Relaxed crystal structures

MnFeO3 (R-3), relaxed in r2SCAN+U:
{"group": "R-3", "cell": {"a": 5.057, "c": 13.704}, "sites": [["Fe", "6c", 0, 0, 0.3597], ["Mn", "6c", 0, 0, 0.1513], ["O", "18f", 0.3069, 0.0065, 0.2487]]}

NaFeTc2O6 (R3), relaxed in r2SCAN+U:
{"group": "R3", "cell": {"a": 5.221, "c": 13.862}, "sites": [["Tc", "3a", 0, 0, 0], ["Tc", "3a", 0, 0, 0.4987], ["Na", "3a", 0, 0, 0.2804], ["Fe", "3a", 0, 0, 0.7945], ["O", "9b", 0.0224, 0.3348, 0.0778], ["O", "9b", 0.6471, 0.9207, 0.5717]]}
